Relaxed structures: R-3m NaYS2(10-14) on F-43m BAs(110)

3 cells of NaYS2(10-14) on 6 of BAs(110), with [20-2-1] along [1-1-1]; the film is strained by +3.6% and −1.4% in the plane and −0.4% along its normal. The learned potential PET-MAD placed the film on the substrate, for up to three pairs of terminations. DFT then relaxed up to 6 Å on each side of the interface, with the rest of the substrate held and the rest of the film rigid, and the same atoms of each slab alone.

The interface (84 As, 84 B, 21 Na, 42 S and 21 Y atoms), relaxed in r2SCAN+rVV10:
252
Lattice="6.7606 4.7805 0 -6.7606 9.5609 0 0 0 56" pbc="T T F"
As -0.004 1.116 6.981
As -3.384 5.897 6.981
As -0.004 5.897 6.981
As 3.377 5.897 6.981
As -3.384 10.677 6.981
As -0.004 10.677 6.981
B 1.687 2.119 7.508
B -1.693 6.899 7.508
B 1.687 6.899 7.508
B 5.068 6.899 7.508
B -1.693 11.68 7.508
B 1.687 11.68 7.508
As -1.69 3.611 8.822
As 1.69 3.611 8.822
As 5.07 3.611 8.822
B -0.001 4.776 8.807
B 3.379 4.776 8.807
As -5.071 8.392 8.822
As -1.69 8.392 8.822
As 1.69 8.392 8.822
B -3.381 9.556 8.807
B -0.001 9.556 8.807
B 3.379 9.556 8.807
B -0.001 14.337 8.807
As 0.003 1.188 10.508
B 1.693 2.383 10.525
As -3.378 5.969 10.508
As 0.003 5.969 10.508
As 3.383 5.969 10.508
B -1.688 7.164 10.525
B 1.693 7.164 10.525
B 5.073 7.164 10.525
As -3.378 10.749 10.508
As 0.003 10.749 10.508
B -1.688 11.944 10.525
B 1.693 11.944 10.525
B 0 0 12.2
As -1.69 3.585 12.2
As 1.69 3.585 12.2
As 5.07 3.585 12.2
B -3.38 4.78 12.2
B 0 4.781 12.2
B 3.38 4.78 12.2
As -5.07 8.366 12.2
As -1.69 8.366 12.2
As 1.69 8.366 12.2
B -3.38 9.561 12.2
B 0 9.561 12.2
As 0 1.195 13.89
B -1.69 2.39 13.89
B 1.69 2.39 13.89
As -3.38 5.976 13.89
As 0 5.976 13.89
As 3.38 5.976 13.89
B -5.07 7.171 13.89
B -1.69 7.171 13.89
B 1.69 7.171 13.89
As -3.38 10.756 13.89
As 0 10.756 13.89
B -1.69 11.951 13.89
B 0 0 15.581
As -1.69 3.585 15.581
As 1.69 3.585 15.581
As 5.07 3.585 15.581
B -3.38 4.78 15.581
B 0 4.781 15.581
B 3.38 4.78 15.581
As -5.07 8.366 15.581
As -1.69 8.366 15.581
As 1.69 8.366 15.581
B -3.38 9.561 15.581
B 0 9.561 15.581
As 0 1.195 17.271
B -1.69 2.39 17.271
B 1.69 2.39 17.271
As -3.38 5.976 17.271
As 0 5.976 17.271
As 3.38 5.976 17.271
B -5.07 7.171 17.271
B -1.69 7.171 17.271
B 1.69 7.171 17.271
As -3.38 10.756 17.271
As 0 10.756 17.271
B -1.69 11.951 17.271
B 0 0 18.961
As -1.69 3.585 18.961
As 1.69 3.585 18.961
As 5.07 3.585 18.961
B -3.38 4.78 18.961
B 0 4.781 18.961
B 3.38 4.78 18.961
As -5.07 8.366 18.961
As -1.69 8.366 18.961
As 1.69 8.366 18.961
B -3.38 9.561 18.961
B 0 9.561 18.961
As 0 1.195 20.651
B -1.69 2.39 20.651
B 1.69 2.39 20.651
As -3.38 5.976 20.651
As 0 5.976 20.651
As 3.38 5.976 20.651
B -5.07 7.171 20.651
B -1.69 7.171 20.651
B 1.69 7.171 20.651
As -3.38 10.756 20.651
As 0 10.756 20.651
B -1.69 11.951 20.651
B 0 0 22.341
As -1.69 3.585 22.341
As 1.69 3.585 22.341
As 5.07 3.585 22.341
B -3.38 4.78 22.341
B 0 4.781 22.341
B 3.38 4.78 22.341
As -5.07 8.366 22.341
As -1.69 8.366 22.341
As 1.69 8.366 22.341
B -3.38 9.561 22.341
B 0 9.561 22.341
As 0 1.195 24.031
B -1.69 2.39 24.031
B 1.69 2.39 24.031
As -3.38 5.976 24.031
As 0 5.976 24.031
As 3.38 5.976 24.031
B -5.07 7.171 24.031
B -1.69 7.171 24.031
B 1.69 7.171 24.031
As -3.38 10.756 24.031
As 0 10.756 24.031
B -1.69 11.951 24.031
As -1.681 3.576 25.716
As 1.694 3.567 25.734
B 0.01 4.763 25.696
B 3.383 4.763 25.707
As -5.077 8.362 25.732
As -1.694 8.379 25.701
As 1.699 8.367 25.721
B 3.389 9.544 25.693
B -3.389 9.555 25.708
B 0.003 9.557 25.708
As -1.682 13.145 25.727
B 0.001 0.006 25.752
B -1.688 7.174 27.348
B -1.663 2.376 27.387
B 1.674 2.357 27.424
As -3.37 6 27.378
As 0.005 6.038 27.357
As 3.4 5.99 27.413
B -5.056 7.159 27.42
B 1.71 7.169 27.403
As -3.369 10.782 27.415
As -0.007 10.777 27.422
B -1.699 11.961 27.413
As -0.005 1.172 27.495
B -0.009 4.556 28.645
B -3.366 9.264 28.707
B 0 9.255 28.727
B 3.397 9.309 28.718
B 3.4 4.492 28.75
As -1.657 3.533 29.18
As 1.654 3.562 29.193
As -1.688 8.206 29.197
As -5.062 8.322 29.178
As 1.717 8.293 29.234
As -1.687 13.029 29.236
B -0.017 14.302 29.189
S -0.046 0.642 31.039
Y 0.17 3.232 32.003
Na 3.48 5.667 32.117
Na -0.98 11.81 32.063
S 0.551 5.878 32.18
Y -4.34 9.438 32.233
S 2.861 2.594 32.307
S -2.506 3.663 32.333
Y -2.186 6.303 32.319
S -4.8 6.791 32.293
Na 1.375 8.751 32.273
S -1.695 9.051 32.329
S 0.21 3.15 34.798
S -4.358 9.553 34.916
Y 2.901 2.705 34.96
S 3.372 5.415 35.033
Y 0.665 5.875 34.961
S -2.013 6.398 34.988
Na 4.063 8.299 35.035
Y -1.59 9.1 35.016
Na 1.784 11.453 35.026
Na 6.273 5.108 35.098
S 1.093 8.579 35.074
S -1.141 11.812 35.054
S 2.966 2.75 37.74
S 0.713 5.937 37.74
S -1.541 9.124 37.74
Na 0.041 3.066 37.796
Y 3.422 5.454 37.797
Na -2.213 6.253 37.796
Y 1.169 8.641 37.797
Na -4.466 9.44 37.796
Y -1.085 11.828 37.797
S 6.13 4.976 37.852
S 3.876 8.163 37.852
S 1.623 11.35 37.852
S 3.498 5.517 40.541
S 1.245 8.704 40.541
S -1.009 11.89 40.541
Na 2.826 2.645 40.596
Y 6.208 5.034 40.598
Na 0.573 5.832 40.596
Y 3.954 8.221 40.598
Na -1.681 9.019 40.596
Y 1.701 11.408 40.598
S -0.099 2.962 40.653
S -2.352 6.149 40.653
S -4.606 9.336 40.653
S 6.284 5.096 43.342
S 4.03 8.283 43.342
S 1.777 11.47 43.342
Y -0.021 3.02 43.398
Na 3.358 5.411 43.397
Y -2.274 6.207 43.398
Na 1.105 8.598 43.397
Y -4.528 9.394 43.398
Na -1.149 11.785 43.397
S 2.687 2.542 43.454
S 0.433 5.729 43.454
S -1.82 8.915 43.454
S 0.05 3.069 46.14
S -2.204 6.256 46.14
S -4.457 9.443 46.14
Y 2.739 2.577 46.218
Na 6.15 4.992 46.224
S 3.207 5.301 46.199
Y 0.485 5.764 46.218
Na 3.896 8.18 46.224
S 0.954 8.488 46.199
Y -1.769 8.951 46.218
Na 1.643 11.367 46.224
S -1.3 11.675 46.199
Y 3.366 5.41 48.835
Y 1.112 8.597 48.835
Y -1.142 11.784 48.835
S 2.894 2.687 48.943
S 0.641 5.874 48.943
S -1.613 9.061 48.943
Na -0.138 2.934 49.002
Na -2.391 6.121 49.002
Na -4.645 9.308 49.002
S 5.967 4.859 49.101
S 3.713 8.046 49.101
S 1.46 11.233 49.101

The strained slab of R-3m NaYS2(10-14) alone (21 Na, 42 S and 21 Y atoms), relaxed in r2SCAN+rVV10:
84
Lattice="6.7606 4.7805 0 -6.7606 9.5609 0 0 0 30.24" pbc="T T F"
S -0.294 0.441 6.617
S -2.545 3.628 6.616
S -4.8 6.816 6.615
Na 3.568 5.565 6.718
Na 1.314 8.751 6.719
Na -0.945 11.937 6.719
S 2.779 2.613 6.774
S 0.526 5.802 6.774
S -1.728 8.988 6.775
Y 0.057 3.081 6.883
Y -2.197 6.266 6.883
Y -4.451 9.452 6.884
Y 2.934 2.723 9.501
S 0.212 3.192 9.519
Na 6.282 5.092 9.495
Y 0.681 5.91 9.5
S -2.041 6.378 9.52
Na 4.032 8.277 9.497
Y -1.572 9.098 9.5
S -4.297 9.566 9.521
Na 1.773 11.464 9.495
S 3.368 5.423 9.578
S 1.115 8.611 9.579
S -1.14 11.797 9.579
S 2.981 2.766 12.264
Na 0.056 3.081 12.319
Y 3.437 5.47 12.32
S 0.728 5.953 12.264
Na -2.198 6.268 12.319
Y 1.184 8.657 12.32
S -1.526 9.14 12.264
Na -4.451 9.455 12.319
Y -1.07 11.844 12.32
S 6.145 4.992 12.376
S 3.891 8.179 12.376
S 1.638 11.366 12.376
Na 2.841 2.661 15.12
Y 6.223 5.05 15.121
S 3.513 5.532 15.064
Na 0.588 5.848 15.12
Y 3.969 8.237 15.121
S 1.26 8.719 15.064
Na -1.666 9.035 15.12
Y 1.716 11.424 15.121
S -0.994 11.906 15.064
S -0.084 2.978 15.177
S -2.337 6.165 15.177
S -4.591 9.352 15.177
Y -0.006 3.036 17.922
S 6.299 5.112 17.865
Na 3.373 5.427 17.921
Y -2.259 6.223 17.922
S 4.045 8.299 17.865
Na 1.12 8.614 17.921
Y -4.513 9.41 17.922
S 1.792 11.486 17.865
Na -1.134 11.801 17.921
S 2.702 2.557 17.978
S 0.448 5.744 17.978
S -1.805 8.931 17.978
Y 2.753 2.593 20.742
S 0.065 3.085 20.663
Na 6.165 5.008 20.747
S 3.222 5.316 20.723
Y 0.5 5.78 20.742
S -2.189 6.272 20.663
Na 3.912 8.195 20.747
S 0.969 8.504 20.723
Y -1.754 8.967 20.742
S -4.442 9.459 20.663
Na 1.658 11.382 20.747
S -1.285 11.69 20.723
Y 3.381 5.426 23.359
Y 1.127 8.612 23.359
Y -1.127 11.799 23.359
S 2.909 2.703 23.466
Na -0.123 2.95 23.526
S 0.656 5.89 23.466
Na -2.376 6.137 23.526
S -1.598 9.077 23.466
Na -4.63 9.324 23.526
S 5.982 4.875 23.625
S 3.728 8.062 23.625
S 1.475 11.249 23.625
